Relaxed structures from a DFT study of Ti on Al's site at the antiphase boundary on (112) in NiAl (Pm-3m)

They can include metastable forms and reference structures, such as a clean host or a free molecule. Learned potentials proposed many of the starting structures, and made any amorphous part.

A guest at one site (Al83Ni84Ti), relaxed in r2SCAN:
168
Lattice="8.1003 0 0 0 9.9208 0 -2.0251 -2.4997 24.6949" pbc="T T T"
Al 2.025 0.835 0.507
Al 6.076 0.835 0.507
Ni 2.025 3.316 0.511
Ni 6.075 3.316 0.512
Al 2.025 5.794 0.507
Al 6.076 5.794 0.507
Ni 2.026 8.275 0.511
Ni 6.075 8.275 0.51
Ni 0 1.657 1.676
Ni 4.05 1.657 1.675
Al 0 4.139 1.676
Al 4.05 4.138 1.676
Ni 0.001 6.62 1.678
Ni 4.05 6.617 1.676
Al 0 9.099 1.675
Al 4.05 9.098 1.673
Ni 2.027 0.003 2.844
Ni 6.073 0.002 2.844
Al 2.025 2.482 2.843
Al 6.076 2.482 2.843
Ni 2.026 4.965 2.849
Ni 6.075 4.964 2.848
Al 2.025 7.442 2.843
Al 6.075 7.442 2.843
Al 0 0.827 4.011
Al 4.05 0.827 4.012
Ni 0 3.303 4.01
Ni 4.05 3.301 4.01
Al 0 5.785 4.016
Al 4.05 5.786 4.014
Ni 0 8.261 4.006
Ni 4.051 8.266 4.005
Ni 2.027 1.655 5.183
Ni 6.074 1.655 5.183
Al 2.025 4.134 5.179
Al 6.076 4.134 5.18
Ni 2.028 6.612 5.181
Ni 6.073 6.613 5.182
Al 2.025 9.096 5.175
Al 6.076 9.095 5.175
Ni 0 0.004 6.339
Ni 4.051 0.008 6.349
Al 0 2.479 6.356
Al 4.051 2.483 6.357
Ni 0 4.957 6.354
Ni 4.051 4.968 6.351
Al 0 7.438 6.355
Al 4.05 7.44 6.35
Al 2.023 0.834 7.519
Al 6.078 0.834 7.519
Ni 2.03 3.318 7.507
Ni 6.071 3.318 7.508
Al 2.025 5.793 7.516
Al 6.075 5.793 7.517
Ni 2.032 8.272 7.493
Ni 6.068 8.272 7.493
Al -0.001 -0.862 8.68
Al 4.05 -0.854 8.685
Ni 0 1.624 8.734
Ni 4.051 1.644 8.717
Al 0 4.098 8.7
Al 4.051 4.105 8.703
Ni 0 6.585 8.722
Ni 4.05 6.603 8.721
Ni 2.005 0.03 9.813
Ni 6.093 0.031 9.815
Ni 2.025 5.004 9.806
Ni 6.075 5.006 9.807
Al 2.022 7.509 9.827
Al 6.078 7.51 9.829
Al 2.03 2.544 9.852
Al 6.072 2.545 9.854
Ti 0.001 0.693 11.046
Al 4.049 0.668 10.972
Al 0 5.625 10.987
Al 4.049 5.629 10.978
Ni 0.003 3.142 11.113
Ni 4.05 3.149 11.116
Ni 0.001 8.099 11.1
Ni 4.049 8.098 11.089
Ni 2.035 -0.659 12.278
Ni 6.065 -0.664 12.279
Ni 2.015 4.314 12.265
Ni 6.086 4.31 12.265
Al 2.061 1.829 12.408
Al 6.04 1.824 12.408
Al 2.028 6.776 12.386
Al 6.073 6.773 12.386
Al 0 4.895 13.541
Al 4.051 4.902 13.532
Ni 4.051 7.436 13.548
Al -0.001 -0.072 13.586
Al 4.05 -0.042 13.551
Ni 0 2.427 13.558
Ni 4.051 2.461 13.589
Ni 0 7.409 13.552
Ni 2.029 5.81 14.643
Ni 6.071 5.809 14.644
Ni 2.032 0.847 14.669
Ni 6.067 0.846 14.67
Al 2.024 3.341 14.682
Al 6.076 3.34 14.682
Al 2.026 8.293 14.686
Al 6.074 8.292 14.686
Al 4.05 6.614 15.849
Ni 0 -0.842 15.883
Ni 4.05 -0.83 15.875
Al 0 1.643 15.864
Al 4.05 1.654 15.868
Ni 0 4.11 15.863
Ni 4.05 4.132 15.868
Al 0 6.603 15.851
Al 2.025 -0.002 17.026
Al 6.075 -0.002 17.026
Ni 2.022 2.477 17.029
Ni 6.078 2.475 17.029
Al 2.023 4.962 17.013
Al 6.077 4.962 17.014
Ni 2.022 7.433 17.025
Ni 6.077 7.433 17.026
Al 0 -1.66 18.201
Al 4.05 -1.657 18.197
Ni 0 0.823 18.199
Ni 4.05 0.827 18.192
Al 0 3.303 18.197
Al 4.05 3.307 18.195
Ni 0 5.78 18.191
Ni 4.05 5.785 18.183
Ni 2.025 -0.824 19.373
Ni 6.075 -0.824 19.373
Al 2.025 1.654 19.363
Al 6.074 1.654 19.364
Ni 2.023 4.139 19.365
Ni 6.077 4.139 19.365
Al 2.025 6.613 19.36
Al 6.075 6.613 19.361
Al 0 -0.002 20.533
Al 4.05 -0.001 20.532
Ni 0 2.477 20.53
Ni 4.05 2.479 20.527
Al 0 4.958 20.531
Al 4.05 4.96 20.528
Ni 0 7.438 20.533
Ni 4.05 7.437 20.529
Al 2.026 -1.659 21.701
Al 6.074 -1.66 21.701
Ni 2.025 0.821 21.701
Ni 6.076 0.82 21.7
Al 2.025 3.302 21.698
Al 6.075 3.302 21.699
Ni 2.025 5.783 21.699
Ni 6.075 5.783 21.699
Ni 0 -0.836 22.863
Ni 4.051 -0.835 22.865
Al -0.001 1.645 22.869
Al 4.051 1.645 22.867
Ni 0 4.125 22.863
Ni 4.051 4.124 22.863
Al 0 6.604 22.869
Al 4.05 6.605 22.868
Al 2.025 -0.01 24.036
Al 6.075 -0.01 24.037
Ni 2.025 2.469 24.034
Ni 6.075 2.47 24.035
Al 2.025 4.949 24.035
Al 6.075 4.949 24.035
Ni 2.025 7.43 24.035
Ni 6.075 7.43 24.034

A guest at one site (Al83Ni84Ti), relaxed in r2SCAN:
168
Lattice="8.1003 0 0 0 9.9208 0 -2.0251 -2.4997 24.6949" pbc="T T T"
Al 2.025 0.836 0.506
Al 6.075 0.837 0.505
Ni 2.025 3.315 0.511
Ni 6.075 3.317 0.509
Al 2.026 5.796 0.508
Al 6.075 5.797 0.506
Ni 2.025 8.278 0.513
Ni 6.075 8.277 0.509
Ni -0.002 1.66 1.675
Ni 4.052 1.66 1.676
Al 0.001 4.141 1.675
Al 4.049 4.141 1.675
Ni -0.002 6.622 1.678
Ni 4.052 6.622 1.678
Al 0 9.102 1.674
Al 4.05 9.102 1.675
Ni 2.025 0.003 2.845
Ni 6.076 0.011 2.843
Al 2.025 2.484 2.842
Al 6.075 2.488 2.842
Ni 2.025 4.965 2.85
Ni 6.075 4.966 2.845
Al 2.026 7.444 2.844
Al 6.075 7.447 2.843
Al 0.001 0.831 4.012
Al 4.049 0.831 4.012
Ni 0 3.307 4.009
Ni 4.05 3.307 4.009
Al 0 5.791 4.013
Al 4.05 5.791 4.013
Ni -0.001 8.267 4.008
Ni 4.051 8.266 4.009
Ni 2.025 1.659 5.177
Ni 6.076 1.668 5.179
Al 2.025 4.139 5.186
Al 6.076 4.147 5.178
Ni 2.025 6.619 5.183
Ni 6.076 6.628 5.182
Al 2.026 9.101 5.18
Al 6.075 9.105 5.173
Ni -0.002 0.006 6.342
Ni 4.053 0.005 6.342
Ni -0.003 4.977 6.347
Ni 4.053 4.976 6.347
Al 0.007 2.488 6.359
Al 4.043 2.487 6.359
Al 0 7.446 6.356
Al 4.05 7.447 6.356
Al 2.025 0.843 7.516
Al 6.075 0.838 7.508
Ni 6.076 3.322 7.494
Al 2.025 5.803 7.513
Al 6.075 5.801 7.524
Ni 2.025 8.277 7.507
Ni 6.076 8.286 7.501
Ni 2.025 3.324 7.554
Al 0.004 -0.837 8.694
Al 4.047 -0.837 8.694
Ni -0.005 1.657 8.726
Ni 4.053 1.658 8.725
Al -0.015 4.13 8.692
Al 4.066 4.13 8.693
Ni 0.002 6.62 8.727
Ni 4.048 6.619 8.726
Ni 6.076 0.032 9.797
Ni 2.024 0.062 9.811
Al 6.075 2.551 9.829
Ni 2.025 5.031 9.802
Ni 6.076 5.013 9.824
Al 2.025 7.531 9.847
Al 6.076 7.516 9.832
Ti 2.025 2.556 9.926
Al -0.004 0.666 10.991
Al 4.053 0.665 10.99
Al 0.003 5.623 10.989
Al 4.047 5.622 10.989
Ni -0.036 3.145 11.128
Ni 4.088 3.144 11.128
Ni -0.009 8.087 11.11
Ni 4.061 8.086 11.108
Ni 2.026 -0.674 12.254
Ni 6.074 -0.635 12.256
Ni 2.026 4.269 12.261
Ni 6.075 4.323 12.298
Al 6.075 1.824 12.395
Al 2.026 6.763 12.387
Al 6.074 6.783 12.385
Al 2.026 1.771 12.453
Al -0.001 -0.078 13.541
Al 4.051 -0.076 13.542
Al 0.004 4.89 13.543
Al 4.046 4.892 13.543
Ni -0.002 2.448 13.568
Ni 4.053 2.451 13.57
Ni 0.002 7.394 13.562
Ni 4.048 7.397 13.563
Ni 6.075 0.837 14.649
Ni 2.025 5.789 14.644
Ni 2.025 0.821 14.67
Al 2.025 3.323 14.692
Al 6.076 3.333 14.682
Ni 6.075 5.804 14.652
Al 2.025 8.281 14.675
Al 6.075 8.291 14.672
Ni 0.004 -0.844 15.87
Ni 4.046 -0.844 15.869
Al -0.001 1.639 15.857
Al 4.051 1.64 15.858
Ni 0.002 4.119 15.874
Ni 4.048 4.12 15.874
Al 0 6.601 15.853
Al 4.05 6.601 15.853
Al 2.025 -0.011 17.024
Al 6.075 -0.007 17.015
Ni 2.025 2.465 17.03
Ni 6.075 2.468 17.019
Al 2.025 4.952 17.02
Al 6.075 4.956 17.017
Ni 2.025 7.423 17.02
Ni 6.075 7.43 17.013
Al -0.001 -1.663 18.194
Al 4.05 -1.663 18.194
Ni -0.001 0.817 18.195
Ni 4.051 0.817 18.194
Al -0.001 3.298 18.196
Al 4.051 3.297 18.196
Ni 0.001 5.778 18.19
Ni 4.048 5.778 18.189
Ni 2.025 -0.828 19.369
Ni 6.075 -0.828 19.364
Al 2.025 1.647 19.363
Al 6.075 1.649 19.359
Ni 2.025 4.131 19.367
Ni 6.075 4.134 19.365
Al 2.025 6.609 19.36
Al 6.075 6.61 19.357
Al -0.001 -0.006 20.531
Al 4.051 -0.006 20.531
Ni 0 2.473 20.528
Ni 4.05 2.474 20.529
Al 0 4.955 20.53
Al 4.05 4.955 20.529
Ni 0 7.435 20.528
Ni 4.05 7.435 20.527
Al 2.025 -1.662 21.7
Al 6.075 -1.66 21.698
Ni 2.025 0.819 21.698
Ni 6.075 0.821 21.698
Al 2.024 3.299 21.699
Al 6.076 3.3 21.698
Ni 2.025 5.779 21.696
Ni 6.075 5.781 21.697
Ni 0.001 -0.837 22.863
Ni 4.051 -0.838 22.864
Al 0 1.644 22.868
Al 4.05 1.644 22.867
Ni 0 4.123 22.863
Ni 4.051 4.122 22.861
Al 0 6.603 22.868
Al 4.05 6.603 22.866
Al 2.024 -0.01 24.034
Al 6.076 -0.009 24.034
Ni 2.026 2.47 24.034
Ni 6.075 2.471 24.034
Al 2.025 4.949 24.034
Al 6.076 4.95 24.034
Ni 2.027 7.43 24.035
Ni 6.074 7.43 24.033

A guest at one site (Al83Ni84Ti), relaxed in r2SCAN:
168
Lattice="8.1003 0 0 0 9.9208 0 -2.0251 -2.4997 24.6949" pbc="T T T"
Al 2.025 0.834 0.504
Al 6.076 0.833 0.504
Ni 2.026 3.316 0.511
Ni 6.073 3.314 0.51
Al 2.025 5.794 0.506
Al 6.075 5.794 0.506
Ni 2.027 8.275 0.509
Ni 6.073 8.274 0.509
Ni 0 1.656 1.675
Ni 4.05 1.655 1.674
Al 0 4.137 1.675
Al 4.05 4.138 1.674
Ni 0 6.614 1.673
Ni 4.051 6.622 1.672
Al 0 9.097 1.672
Al 4.05 9.099 1.672
Ni 2.027 0.002 2.844
Ni 6.073 0.002 2.844
Al 2.025 2.481 2.841
Al 6.075 2.481 2.841
Ni 2.026 4.959 2.844
Ni 6.074 4.96 2.845
Al 2.024 7.441 2.842
Al 6.077 7.441 2.842
Al 0 0.828 4.01
Al 4.05 0.832 4.015
Ni 0 3.299 4.007
Ni 4.051 3.308 4.006
Al 0 5.787 4.013
Al 4.05 5.789 4.008
Ni 0 8.264 3.998
Ni 4.05 8.268 4.003
Ni 2.026 1.664 5.178
Ni 6.075 1.664 5.178
Al 2.025 4.138 5.177
Al 6.075 4.138 5.177
Ni 2.031 6.612 5.178
Ni 6.07 6.613 5.179
Al 2.022 9.1 5.18
Al 6.078 9.1 5.18
Ni 4.05 0.007 6.345
Ni 4.05 4.974 6.348
Al 0 7.436 6.346
Al 4.049 7.442 6.35
Ni 0 0.007 6.361
Al 0 2.48 6.361
Al 4.051 2.483 6.362
Ni 0 4.959 6.353
Al 2.037 0.851 7.518
Al 6.063 0.85 7.518
Ni 2.026 3.336 7.505
Ni 6.074 3.335 7.505
Al 2.023 5.804 7.521
Al 6.078 5.803 7.522
Ni 2.027 8.284 7.509
Ni 6.071 8.282 7.509
Ti 0 -0.837 8.713
Al 4.05 -0.844 8.703
Ni 0 1.651 8.74
Ni 4.05 1.652 8.741
Al 0 4.118 8.7
Al 4.051 4.114 8.699
Ni 0 6.606 8.733
Ni 4.051 6.596 8.722
Ni 2.017 0.045 9.824
Ni 6.085 0.043 9.826
Al 2.025 2.553 9.84
Al 6.076 2.553 9.84
Ni 2.025 4.988 9.814
Ni 6.077 4.989 9.816
Al 2.049 7.499 9.849
Al 6.052 7.498 9.849
Al 0.001 0.715 11.029
Al 4.05 0.671 10.999
Al 4.05 5.634 10.987
Al 0.001 5.653 10.996
Ni 4.05 3.141 11.114
Ni 0 3.177 11.103
Ni 0.001 8.126 11.088
Ni 4.05 8.098 11.131
Ni 2.017 -0.64 12.272
Ni 6.084 -0.642 12.271
Ni 2.025 4.323 12.269
Ni 6.075 4.321 12.271
Al 2.048 1.832 12.397
Al 6.053 1.831 12.398
Al 2.034 6.785 12.403
Al 6.067 6.784 12.403
Al 4.05 -0.075 13.541
Ni 0 2.422 13.544
Al 0 4.884 13.538
Al 4.05 4.89 13.541
Al 0 -0.079 13.554
Ni 4.051 2.444 13.588
Ni 0 7.397 13.562
Ni 4.05 7.401 13.583
Ni 6.075 0.839 14.65
Ni 2.025 0.84 14.65
Al 2.02 3.332 14.678
Al 6.08 3.331 14.678
Ni 2.022 5.797 14.654
Ni 6.079 5.797 14.655
Al 2.023 8.291 14.682
Al 6.077 8.291 14.682
Ni 0 -0.84 15.878
Ni 4.05 -0.843 15.871
Al 0 1.643 15.851
Al 4.05 1.639 15.861
Ni 0 4.121 15.871
Ni 4.05 4.117 15.869
Al 0 6.603 15.856
Al 4.05 6.599 15.86
Al 2.025 -0.004 17.017
Al 6.074 -0.004 17.017
Ni 2.021 2.47 17.021
Ni 6.078 2.471 17.021
Al 2.025 4.955 17.017
Al 6.075 4.955 17.018
Ni 2.023 7.429 17.026
Ni 6.077 7.429 17.024
Al 0 -1.661 18.197
Al 4.05 -1.664 18.195
Ni 0 0.819 18.189
Ni 4.05 0.816 18.192
Al 0 3.3 18.195
Al 4.05 3.297 18.194
Ni 0 5.782 18.193
Ni 4.05 5.775 18.19
Ni 2.025 -0.829 19.365
Ni 6.075 -0.829 19.365
Al 2.025 1.649 19.359
Al 6.075 1.648 19.359
Ni 2.025 4.133 19.365
Ni 6.076 4.133 19.366
Al 2.026 6.608 19.361
Al 6.074 6.608 19.36
Al -0.001 -0.005 20.529
Al 4.05 -0.007 20.53
Ni 0 2.473 20.525
Ni 4.05 2.472 20.526
Al 0 4.954 20.53
Al 4.05 4.953 20.53
Ni 0 7.434 20.526
Ni 4.05 7.434 20.527
Al 2.025 -1.662 21.698
Al 6.075 -1.662 21.699
Ni 2.025 0.818 21.696
Ni 6.075 0.82 21.698
Al 2.025 3.297 21.698
Al 6.075 3.298 21.698
Ni 2.026 5.778 21.698
Ni 6.075 5.779 21.697
Ni 0.001 -0.838 22.861
Ni 4.05 -0.837 22.864
Al 0 1.642 22.865
Al 4.05 1.642 22.866
Ni 0.001 4.121 22.862
Ni 4.05 4.12 22.862
Al -0.001 6.603 22.866
Al 4.051 6.603 22.866
Al 2.024 -0.012 24.032
Al 6.076 -0.011 24.033
Ni 2.025 2.467 24.034
Ni 6.075 2.47 24.035
Al 2.025 4.948 24.032
Al 6.075 4.949 24.033
Ni 2.025 7.428 24.033
Ni 6.075 7.428 24.035

A guest at one site (Al83Ni84Ti), relaxed in r2SCAN:
168
Lattice="8.1003 0 0 0 9.9208 0 -2.0251 -2.4997 24.6949" pbc="T T T"
Ti 2.025 0.836 0.513
Al 6.075 0.837 0.509
Ni 2.025 3.318 0.515
Ni 6.075 3.328 0.522
Al 2.025 5.797 0.509
Al 6.075 5.798 0.509
Ni 2.024 8.278 0.513
Ni 6.075 8.268 0.505
Ni -0.002 1.663 1.686
Ni 4.054 1.665 1.685
Al 0.003 4.141 1.682
Al 4.047 4.141 1.682
Ni -0.001 6.612 1.683
Ni 4.052 6.612 1.682
Al -0.014 9.094 1.689
Al 4.064 9.094 1.689
Ni 2.025 0.012 2.858
Ni 6.076 0.018 2.865
Al 2.026 2.504 2.869
Al 6.076 2.497 2.863
Ni 2.025 4.987 2.855
Ni 6.076 4.972 2.857
Al 2.026 7.457 2.852
Al 6.075 7.455 2.85
Al 0.003 0.841 4.027
Al 4.048 0.841 4.027
Ni -0.006 3.325 4.027
Ni 4.057 3.324 4.027
Al -0.001 5.802 4.026
Al 4.051 5.803 4.026
Ni -0.002 8.273 4.029
Ni 4.053 8.273 4.029
Ni 2.026 1.674 5.207
Ni 6.076 1.672 5.202
Al 2.025 4.156 5.19
Al 6.076 4.155 5.196
Ni 2.026 6.639 5.195
Ni 6.075 6.632 5.196
Al 2.026 9.113 5.2
Al 6.076 9.111 5.19
Ni -0.002 0.026 6.368
Ni 4.053 0.026 6.368
Al 0.002 2.501 6.372
Al 4.049 2.501 6.371
Ni -0.001 4.989 6.366
Ni 4.052 4.988 6.365
Al 0 7.459 6.373
Al 4.05 7.459 6.372
Al 2.025 0.853 7.535
Al 6.076 0.852 7.534
Ni 2.026 3.339 7.516
Ni 6.075 3.332 7.518
Al 2.025 5.813 7.531
Al 6.075 5.813 7.531
Ni 2.026 8.295 7.516
Ni 6.076 8.299 7.516
Al 0.001 -0.837 8.709
Al 4.05 -0.837 8.709
Ni -0.001 1.655 8.737
Ni 4.052 1.655 8.737
Al 0 4.123 8.707
Al 4.05 4.123 8.707
Ni -0.001 6.613 8.735
Ni 4.051 6.614 8.735
Ni 2.026 0.054 9.818
Ni 6.075 0.053 9.818
Al 2.025 2.564 9.844
Al 6.076 2.565 9.846
Ni 2.025 5.01 9.817
Ni 6.075 5.013 9.817
Al 2.025 7.525 9.845
Al 6.076 7.525 9.844
Al 0 0.671 10.992
Al 4.05 0.673 10.993
Al 0.001 5.633 10.993
Al 4.05 5.633 10.992
Ni 0 3.141 11.11
Ni 4.051 3.143 11.109
Ni -0.001 8.099 11.11
Ni 4.052 8.099 11.109
Ni 2.025 -0.656 12.265
Ni 6.075 -0.654 12.267
Ni 2.025 4.304 12.268
Ni 6.075 4.305 12.268
Al 2.024 1.812 12.387
Al 6.076 1.813 12.388
Al 2.025 6.772 12.387
Al 6.075 6.773 12.386
Al 0 -0.081 13.535
Al 4.05 -0.082 13.535
Al 0 4.879 13.535
Al 4.05 4.877 13.535
Ni 0 2.431 13.562
Ni 4.05 2.429 13.559
Ni 0 7.391 13.56
Ni 4.05 7.39 13.561
Ni 2.026 0.829 14.641
Ni 6.075 0.83 14.643
Ni 2.026 5.789 14.643
Ni 6.074 5.789 14.642
Al 2.025 3.321 14.672
Al 6.075 3.321 14.672
Al 2.024 8.282 14.671
Al 6.076 8.282 14.671
Al 0 1.632 15.848
Al 4.05 1.631 15.846
Al 0 6.593 15.847
Al 4.05 6.591 15.846
Ni 0 -0.852 15.863
Ni 4.05 -0.852 15.863
Ni 0 4.111 15.864
Ni 4.05 4.108 15.864
Al 2.024 -0.015 17.007
Al 6.076 -0.015 17.007
Ni 2.027 2.46 17.014
Ni 6.073 2.459 17.014
Al 2.025 4.945 17.009
Al 6.075 4.945 17.009
Ni 2.027 7.419 17.012
Ni 6.073 7.419 17.012
Al 0 -1.672 18.183
Al 4.05 -1.672 18.185
Ni -0.001 0.809 18.182
Ni 4.05 0.806 18.181
Al 0 3.288 18.188
Al 4.05 3.289 18.187
Ni -0.001 5.766 18.18
Ni 4.05 5.773 18.18
Al 2.025 1.64 19.349
Al 6.075 1.64 19.349
Al 2.023 6.598 19.35
Al 6.076 6.598 19.35
Ni 2.027 -0.838 19.355
Ni 6.073 -0.838 19.355
Ni 2.026 4.12 19.358
Ni 6.073 4.121 19.358
Al 0 -0.013 20.516
Al 4.05 -0.01 20.523
Ni 0 2.461 20.521
Ni 4.05 2.469 20.52
Al 0 4.946 20.523
Al 4.05 4.947 20.518
Ni 0 7.427 20.51
Ni 4.05 7.429 20.515
Al 2.022 -1.668 21.691
Al 6.078 -1.668 21.691
Ni 2.027 0.818 21.684
Ni 6.073 0.818 21.684
Al 2.025 3.292 21.691
Al 6.075 3.292 21.692
Ni 2.031 5.767 21.686
Ni 6.068 5.767 21.686
Ni 4.05 -0.846 22.849
Al -0.001 6.589 22.848
Ni -0.001 -0.842 22.86
Al 0 1.634 22.864
Al 4.05 1.637 22.866
Ni 0 4.105 22.859
Ni 4.05 4.121 22.857
Al 4.049 6.596 22.854
Al 2.038 0 24.026
Al 6.061 -0.001 24.026
Ni 2.026 2.48 24.033
Ni 6.073 2.48 24.033
Al 2.022 4.953 24.032
Al 6.078 4.952 24.032
Ni 2.025 7.43 24.03
Ni 6.073 7.428 24.031

A guest at one site (Al83Ni84Ti), relaxed in r2SCAN:
168
Lattice="8.1003 0 0 0 9.9208 0 -2.0251 -2.4997 24.6949" pbc="T T T"
Al 2.011 0.827 0.519
Al 6.089 0.828 0.519
Ni 2.024 3.319 0.52
Ni 6.077 3.321 0.519
Al 2.028 5.795 0.513
Al 6.072 5.796 0.512
Ni 2.024 8.268 0.517
Ni 6.077 8.269 0.516
Ni 0 1.67 1.694
Ni 4.051 1.665 1.685
Al 0.001 4.151 1.693
Al 4.051 4.158 1.7
Ni 0 6.625 1.685
Ni 4.05 6.64 1.683
Al 0 9.11 1.681
Al 4.051 9.112 1.683
Ni 2.023 0.009 2.865
Ni 6.078 0.009 2.865
Al 2.028 2.494 2.855
Al 6.073 2.494 2.855
Ni 2.019 4.982 2.863
Ni 6.082 4.982 2.863
Al 2.025 7.455 2.855
Al 6.076 7.455 2.854
Al 0 0.838 4.026
Al 4.05 0.84 4.033
Ni 0 3.314 4.026
Ni 4.051 3.316 4.031
Al 0 5.802 4.03
Al 4.05 5.803 4.025
Ni 0 8.275 4.02
Ni 4.051 8.282 4.019
Ni 2.023 1.675 5.198
Ni 6.078 1.675 5.198
Al 2.027 4.156 5.192
Al 6.074 4.156 5.192
Ni 2.024 6.638 5.195
Ni 6.077 6.637 5.195
Al 2.026 9.114 5.193
Al 6.075 9.115 5.193
Ni 0 0.026 6.366
Ni 4.051 0.023 6.366
Al 0 2.496 6.372
Al 4.05 2.497 6.373
Ni 0 4.98 6.367
Ni 4.051 4.987 6.367
Al 0 7.457 6.369
Al 4.051 7.458 6.368
Al 2.026 0.85 7.533
Al 6.075 0.851 7.532
Ni 2.024 3.334 7.515
Ni 6.077 3.334 7.514
Al 2.025 5.811 7.53
Al 6.076 5.812 7.53
Ni 2.024 8.292 7.513
Ni 6.077 8.293 7.513
Al 0 -0.839 8.707
Al 4.05 -0.84 8.706
Ni 0 1.653 8.736
Ni 4.051 1.653 8.735
Al 0 4.121 8.708
Al 4.051 4.121 8.706
Ni 0 6.615 8.734
Ni 4.05 6.611 8.734
Ni 2.024 0.049 9.818
Ni 6.076 0.05 9.818
Al 2.026 2.562 9.843
Al 6.074 2.564 9.844
Ni 2.024 5.011 9.816
Ni 6.076 5.013 9.817
Al 2.025 7.523 9.844
Al 6.076 7.524 9.843
Al 0 0.671 10.991
Al 4.05 0.67 10.99
Al 0.001 5.633 10.992
Al 4.05 5.631 10.99
Ni 0.001 3.139 11.108
Ni 4.049 3.138 11.11
Ni 0.001 8.101 11.111
Ni 4.051 8.099 11.109
Ni 2.026 -0.657 12.267
Ni 6.074 -0.658 12.269
Ni 2.025 4.303 12.268
Ni 6.075 4.301 12.266
Al 2.025 1.811 12.387
Al 6.075 1.81 12.386
Al 2.026 6.771 12.386
Al 6.074 6.769 12.385
Al 0.001 -0.082 13.533
Al 4.049 -0.081 13.534
Al -0.001 4.878 13.534
Al 4.05 4.879 13.533
Ni -0.001 2.431 13.559
Ni 4.051 2.432 13.559
Ni -0.001 7.389 13.56
Ni 4.051 7.391 13.561
Ni 2.025 0.828 14.642
Ni 6.075 0.828 14.641
Ni 2.025 5.791 14.643
Ni 6.075 5.787 14.643
Al 2.025 3.321 14.671
Al 6.075 3.32 14.67
Al 2.025 8.281 14.671
Al 6.075 8.281 14.669
Al 0 1.63 15.844
Al 4.049 1.631 15.844
Al -0.001 6.59 15.847
Al 4.05 6.591 15.847
Ni -0.002 -0.853 15.862
Ni 4.051 -0.852 15.862
Ni -0.002 4.109 15.864
Ni 4.051 4.11 15.864
Al 2.025 -0.016 17.004
Al 6.075 -0.015 17.005
Ni 2.024 2.458 17.011
Ni 6.075 2.455 17.011
Al 2.025 4.944 17.009
Al 6.075 4.945 17.008
Ni 2.024 7.415 17.01
Ni 6.075 7.422 17.01
Al 0.001 -1.675 18.185
Al 4.048 -1.675 18.185
Ni -0.002 0.806 18.179
Ni 4.052 0.806 18.178
Al 0 3.287 18.184
Al 4.05 3.288 18.183
Ni -0.002 5.765 18.182
Ni 4.051 5.764 18.182
Ni 2.025 -0.835 19.346
Al 2.025 1.641 19.343
Al 6.075 6.6 19.346
Ni 6.075 -0.833 19.351
Al 6.075 1.643 19.351
Ni 2.025 4.12 19.358
Ni 6.075 4.127 19.357
Al 2.025 6.599 19.352
Al 0.002 -0.013 20.522
Al 4.047 -0.013 20.521
Ni -0.002 2.472 20.512
Ni 4.052 2.472 20.512
Al -0.001 4.947 20.523
Al 4.05 4.947 20.522
Ni -0.007 7.42 20.514
Ni 4.057 7.42 20.514
Al 2.025 -1.677 21.677
Al 6.075 -1.67 21.683
Ni 2.025 0.816 21.692
Ni 6.075 0.811 21.683
Al 2.025 3.29 21.694
Al 6.075 3.292 21.696
Ni 2.025 5.762 21.694
Ni 6.075 5.777 21.692
Ni -0.002 -0.84 22.858
Ni 4.051 -0.838 22.857
Al -0.014 1.653 22.857
Al 4.064 1.654 22.857
Ni -0.002 4.133 22.861
Ni 4.051 4.134 22.86
Al 0.003 6.606 22.864
Al 4.047 6.607 22.864
Ti 2.025 -0.009 24.036
Al 6.075 -0.009 24.036
Ni 2.025 2.471 24.036
Ni 6.075 2.481 24.045
Al 2.025 4.951 24.036
Al 6.075 4.951 24.036
Ni 2.025 7.431 24.036
Ni 6.075 7.421 24.027
